Relaxed structures from a DFT study of SiClI3 adsorbed on Si-terminated PtSi(011) (axes b < a < c)

They can include metastable forms and reference structures, such as a clean host or a free molecule. Learned potentials proposed many of the starting structures, and made any amorphous part.

A slab (ClI3Pt48Si49), relaxed in rev-vdW-DF2 with the first 48 atoms held:
101
Lattice="13.2958 0 0 -5.9615 11.8844 0 0 0 27.5" pbc="T T F"
Si 6.135 1.099 6
Si 12.101 1.52 6
Si 1.321 4.07 6
Si 7.286 4.491 6
Si -3.494 7.041 6
Si 2.472 7.462 6
Si 4.988 10.012 6
Si -2.342 10.433 6
Pt 3.877 0.831 6.859
Pt 8.06 2.352 6.859
Pt -0.938 3.802 6.859
Pt 3.245 5.323 6.859
Pt 7.544 6.773 6.859
Pt -1.569 8.294 6.859
Pt 2.729 9.744 6.859
Pt 6.912 11.265 6.859
Pt 10.164 0.376 7.21
Pt 1.167 1.826 7.21
Pt 5.35 3.347 7.21
Pt 9.648 4.797 7.21
Pt 0.535 6.318 7.21
Pt 4.834 7.768 7.21
Pt -4.279 9.289 7.21
Pt 0.019 10.739 7.21
Si 7.906 0.108 8.069
Si 10.422 2.658 8.069
Si 3.091 3.079 8.069
Si 5.607 5.629 8.069
Si -1.723 6.051 8.069
Si 0.793 8.601 8.069
Si 6.758 9.022 8.069
Si -4.021 11.572 8.069
Si 4.608 0.151 9.099
Si 7.124 2.701 9.099
Si -0.206 3.122 9.099
Si 2.31 5.672 9.099
Si 8.275 6.093 9.099
Si -2.505 8.643 9.099
Si 3.461 9.065 9.099
Si 5.977 11.615 9.099
Pt 0.567 0.984 9.958
Pt 4.866 2.433 9.958
Pt 9.049 3.955 9.958
Pt 0.051 5.405 9.958
Pt 4.234 6.926 9.958
Pt 8.533 8.376 9.958
Pt -0.58 9.897 9.958
Pt 3.719 11.347 9.958
Pt 6.94 0.473 10.272
Pt 11.173 1.961 10.289
Pt 2.135 3.443 10.272
Pt 6.354 4.939 10.262
Pt -2.68 6.417 10.262
Pt 1.543 7.908 10.261
Pt 5.803 9.384 10.259
Pt -3.261 10.88 10.271
Si 2.858 1.301 11.113
Si 8.925 1.655 11.069
Si -1.95 4.277 11.112
Si 4.128 4.608 11.127
Si 6.51 7.243 11.126
Si -0.691 7.585 11.123
Si 1.685 10.21 11.092
Si 7.796 10.545 11.104
Si -0.467 1.241 12.277
Si 5.529 1.653 12.278
Si 8.015 4.223 12.268
Si 0.717 4.62 12.288
Si 3.237 7.156 12.281
Si 9.176 7.606 12.29
Si -1.588 10.139 12.294
Si 4.388 10.559 12.28
Pt 1.53 2.412 13.05
Pt 10.016 5.41 13.03
Pt 0.909 6.931 13.03
Pt 5.197 8.381 13.048
Pt 10.521 0.975 13.124
Pt 5.718 3.96 13.062
Pt -3.92 9.903 13.078
Pt 0.384 11.338 13.09
Pt 3.601 0.445 13.211
Pt 7.84 1.914 13.171
Pt -1.229 3.418 13.22
Pt 3.01 4.863 13.204
Pt 7.228 6.381 13.217
Pt -1.812 7.845 13.199
Pt 2.409 9.337 13.172
Pt 6.689 10.823 13.195
Si 9.765 3.187 14.029
Si 1.316 0.175 14.075
Si 2.644 11.628 14.053
Si 3.824 2.723 14.177
Si -0.988 5.714 14.177
Si 4.947 6.117 14.187
Si 7.47 8.661 14.175
Si 0.124 9.072 14.176
I 9.258 3.497 16.533
I 0.931 0.303 16.566
Si 11.175 1.276 16.622
I 3.167 11.155 16.559
Cl 11.335 1.283 18.743

A slab (ClI3Pt48Si49), relaxed in rev-vdW-DF2 with the first 48 atoms held:
101
Lattice="13.2958 0 0 -5.9615 11.8844 0 0 0 27.5" pbc="T T F"
Si 6.135 1.099 6
Si 12.101 1.52 6
Si 1.321 4.07 6
Si 7.286 4.491 6
Si -3.494 7.041 6
Si 2.472 7.462 6
Si 4.988 10.012 6
Si -2.342 10.433 6
Pt 3.877 0.831 6.859
Pt 8.06 2.352 6.859
Pt -0.938 3.802 6.859
Pt 3.245 5.323 6.859
Pt 7.544 6.773 6.859
Pt -1.569 8.294 6.859
Pt 2.729 9.744 6.859
Pt 6.912 11.265 6.859
Pt 10.164 0.376 7.21
Pt 1.167 1.826 7.21
Pt 5.35 3.347 7.21
Pt 9.648 4.797 7.21
Pt 0.535 6.318 7.21
Pt 4.834 7.768 7.21
Pt -4.279 9.289 7.21
Pt 0.019 10.739 7.21
Si 7.906 0.108 8.069
Si 10.422 2.658 8.069
Si 3.091 3.079 8.069
Si 5.607 5.629 8.069
Si -1.723 6.051 8.069
Si 0.793 8.601 8.069
Si 6.758 9.022 8.069
Si -4.021 11.572 8.069
Si 4.608 0.151 9.099
Si 7.124 2.701 9.099
Si -0.206 3.122 9.099
Si 2.31 5.672 9.099
Si 8.275 6.093 9.099
Si -2.505 8.643 9.099
Si 3.461 9.065 9.099
Si 5.977 11.615 9.099
Pt 0.567 0.984 9.958
Pt 4.866 2.433 9.958
Pt 9.049 3.955 9.958
Pt 0.051 5.405 9.958
Pt 4.234 6.926 9.958
Pt 8.533 8.376 9.958
Pt -0.58 9.897 9.958
Pt 3.719 11.347 9.958
Pt 6.952 0.473 10.268
Pt 11.174 1.97 10.266
Pt 2.139 3.444 10.267
Pt 6.362 4.944 10.257
Pt -2.675 6.416 10.263
Pt 1.546 7.912 10.267
Pt 5.804 9.388 10.262
Pt -3.268 10.883 10.268
Si 2.844 1.301 11.126
Si 8.942 1.64 11.122
Si -1.968 4.272 11.119
Si 4.126 4.618 11.11
Si 6.517 7.245 11.113
Si -0.686 7.582 11.121
Si 1.696 10.215 11.123
Si 7.796 10.553 11.121
Si -0.433 1.223 12.289
Si 5.53 1.639 12.295
Si 8.049 4.193 12.285
Si 0.718 4.613 12.292
Si 3.227 7.165 12.29
Si 9.2 7.587 12.29
Si -1.585 10.139 12.29
Si 4.382 10.558 12.288
Pt 10.536 0.981 13.044
Pt 5.719 3.952 13
Pt 10.031 5.398 13.041
Pt 0.903 6.923 13.049
Pt 5.208 8.368 13.03
Pt -3.909 9.895 13.049
Pt 1.544 2.424 13.058
Pt 0.395 11.339 13.054
Pt 3.576 0.429 13.205
Pt 7.835 1.898 13.203
Pt -1.236 3.398 13.2
Pt 3.019 4.87 13.194
Pt 7.242 6.368 13.191
Pt -1.795 7.843 13.201
Pt 2.427 9.341 13.201
Pt 6.685 10.813 13.198
Si 4.965 6.095 14.148
Si 1.292 0.167 14.165
Si 3.813 2.729 14.185
Si 9.776 3.134 14.154
Si -1 5.689 14.172
Si 7.47 8.662 14.162
Si 0.145 9.081 14.165
Si 2.667 11.631 14.173
I 8.828 5.741 16.921
I 5.287 3.838 17.113
I 5.449 7.849 17.378
Si 6.602 5.752 17.96
Cl 6.789 5.635 20.003

A slab (ClI3Pt48Si49), relaxed in rev-vdW-DF2 with the first 48 atoms held:
101
Lattice="13.2958 0 0 -5.9615 11.8844 0 0 0 27.5" pbc="T T F"
Si 6.135 1.099 6
Si 12.101 1.52 6
Si 1.321 4.07 6
Si 7.286 4.491 6
Si -3.494 7.041 6
Si 2.472 7.462 6
Si 4.988 10.012 6
Si -2.342 10.433 6
Pt 3.877 0.831 6.859
Pt 8.06 2.352 6.859
Pt -0.938 3.802 6.859
Pt 3.245 5.323 6.859
Pt 7.544 6.773 6.859
Pt -1.569 8.294 6.859
Pt 2.729 9.744 6.859
Pt 6.912 11.265 6.859
Pt 10.164 0.376 7.21
Pt 1.167 1.826 7.21
Pt 5.35 3.347 7.21
Pt 9.648 4.797 7.21
Pt 0.535 6.318 7.21
Pt 4.834 7.768 7.21
Pt -4.279 9.289 7.21
Pt 0.019 10.739 7.21
Si 7.906 0.108 8.069
Si 10.422 2.658 8.069
Si 3.091 3.079 8.069
Si 5.607 5.629 8.069
Si -1.723 6.051 8.069
Si 0.793 8.601 8.069
Si 6.758 9.022 8.069
Si -4.021 11.572 8.069
Si 4.608 0.151 9.099
Si 7.124 2.701 9.099
Si -0.206 3.122 9.099
Si 2.31 5.672 9.099
Si 8.275 6.093 9.099
Si -2.505 8.643 9.099
Si 3.461 9.065 9.099
Si 5.977 11.615 9.099
Pt 0.567 0.984 9.958
Pt 4.866 2.433 9.958
Pt 9.049 3.955 9.958
Pt 0.051 5.405 9.958
Pt 4.234 6.926 9.958
Pt 8.533 8.376 9.958
Pt -0.58 9.897 9.958
Pt 3.719 11.347 9.958
Pt 6.955 0.474 10.257
Pt 11.176 1.969 10.268
Pt 2.139 3.445 10.264
Pt 6.361 4.943 10.26
Pt -2.676 6.415 10.267
Pt 1.547 7.912 10.267
Pt 5.805 9.387 10.266
Pt -3.27 10.884 10.267
Si 2.852 1.3 11.112
Si 8.944 1.641 11.121
Si -1.972 4.273 11.123
Si 4.127 4.616 11.118
Si 6.511 7.245 11.121
Si -0.687 7.583 11.122
Si 1.701 10.213 11.119
Si 7.796 10.553 11.125
Si -0.449 1.226 12.289
Si 5.534 1.643 12.283
Si 8.047 4.199 12.287
Si 0.713 4.617 12.288
Si 3.229 7.166 12.291
Si 9.197 7.591 12.29
Si -1.585 10.134 12.293
Si 4.382 10.559 12.293
Pt 1.537 2.428 13.019
Pt 5.718 3.956 13.029
Pt 0.905 6.922 13.049
Pt 5.208 8.37 13.048
Pt 0.406 11.341 13.015
Pt 10.526 0.983 13.058
Pt 10.021 5.402 13.052
Pt -3.913 9.899 13.055
Pt 3.577 0.422 13.191
Pt 7.833 1.905 13.199
Pt -1.246 3.4 13.203
Pt 3.022 4.873 13.202
Pt 7.24 6.371 13.2
Pt -1.799 7.843 13.201
Pt 2.428 9.341 13.208
Pt 6.684 10.819 13.203
Si 3.795 2.711 14.14
Si 1.299 0.179 14.166
Si 9.771 3.147 14.175
Si -1.003 5.691 14.168
Si 4.962 6.109 14.17
Si 7.477 8.661 14.167
Si 0.148 9.073 14.163
Si 2.655 11.631 14.167
I -0.975 10.823 16.801
I 6.18 2.76 16.985
I 2.271 1.868 17.407
Si 4.576 1.124 17.886
Cl 4.817 0.982 19.923

A slab (ClI3Pt48Si49), relaxed in rev-vdW-DF2 with the first 48 atoms held:
101
Lattice="13.2958 0 0 -5.9615 11.8844 0 0 0 27.5" pbc="T T F"
Si 6.135 1.099 6
Si 12.101 1.52 6
Si 1.321 4.07 6
Si 7.286 4.491 6
Si -3.494 7.041 6
Si 2.472 7.462 6
Si 4.988 10.012 6
Si -2.342 10.433 6
Pt 3.877 0.831 6.859
Pt 8.06 2.352 6.859
Pt -0.938 3.802 6.859
Pt 3.245 5.323 6.859
Pt 7.544 6.773 6.859
Pt -1.569 8.294 6.859
Pt 2.729 9.744 6.859
Pt 6.912 11.265 6.859
Pt 10.164 0.376 7.21
Pt 1.167 1.826 7.21
Pt 5.35 3.347 7.21
Pt 9.648 4.797 7.21
Pt 0.535 6.318 7.21
Pt 4.834 7.768 7.21
Pt -4.279 9.289 7.21
Pt 0.019 10.739 7.21
Si 7.906 0.108 8.069
Si 10.422 2.658 8.069
Si 3.091 3.079 8.069
Si 5.607 5.629 8.069
Si -1.723 6.051 8.069
Si 0.793 8.601 8.069
Si 6.758 9.022 8.069
Si -4.021 11.572 8.069
Si 4.608 0.151 9.099
Si 7.124 2.701 9.099
Si -0.206 3.122 9.099
Si 2.31 5.672 9.099
Si 8.275 6.093 9.099
Si -2.505 8.643 9.099
Si 3.461 9.065 9.099
Si 5.977 11.615 9.099
Pt 0.567 0.984 9.958
Pt 4.866 2.433 9.958
Pt 9.049 3.955 9.958
Pt 0.051 5.405 9.958
Pt 4.234 6.926 9.958
Pt 8.533 8.376 9.958
Pt -0.58 9.897 9.958
Pt 3.719 11.347 9.958
Pt 6.944 0.469 10.258
Pt 11.175 1.966 10.271
Pt 2.135 3.441 10.267
Pt 6.357 4.94 10.261
Pt -2.683 6.411 10.278
Pt 1.546 7.912 10.263
Pt 5.801 9.386 10.263
Pt -3.265 10.877 10.273
Si 2.857 1.301 11.109
Si 8.933 1.635 11.087
Si -1.946 4.266 11.105
Si 4.128 4.61 11.127
Si 6.509 7.244 11.13
Si -0.698 7.604 11.105
Si 1.693 10.216 11.119
Si 7.791 10.546 11.1
Si -0.468 1.242 12.277
Si 5.514 1.666 12.278
Si 8.023 4.222 12.281
Si 0.734 4.607 12.283
Si 3.234 7.166 12.286
Si 9.18 7.591 12.288
Si -1.603 10.152 12.28
Si 4.355 10.567 12.287
Pt 0.894 6.929 13.019
Pt 5.198 8.388 13.035
Pt 0.376 11.357 13.029
Pt 10.519 0.977 13.086
Pt 1.532 2.417 13.053
Pt 5.721 3.963 13.062
Pt 10.023 5.394 13.072
Pt -3.933 9.896 13.083
Pt 3.586 0.444 13.207
Pt 7.827 1.892 13.171
Pt 3.02 4.867 13.211
Pt 7.234 6.379 13.224
Pt -1.813 7.88 13.199
Pt 2.407 9.332 13.197
Pt 6.678 10.828 13.183
Pt -1.226 3.42 13.252
Si 9.754 3.143 14.029
Si 1.305 0.176 14.071
Si -0.994 5.744 14.056
Si 3.821 2.722 14.185
Si 4.953 6.13 14.181
Si 7.464 8.664 14.166
Si 0.132 9.109 14.173
Si 2.638 11.611 14.174
I 0.903 0.404 16.542
Si -1.121 2.925 16.557
I 9.312 3.336 16.562
I -0.464 5.68 16.608
Cl -1.008 2.718 18.679
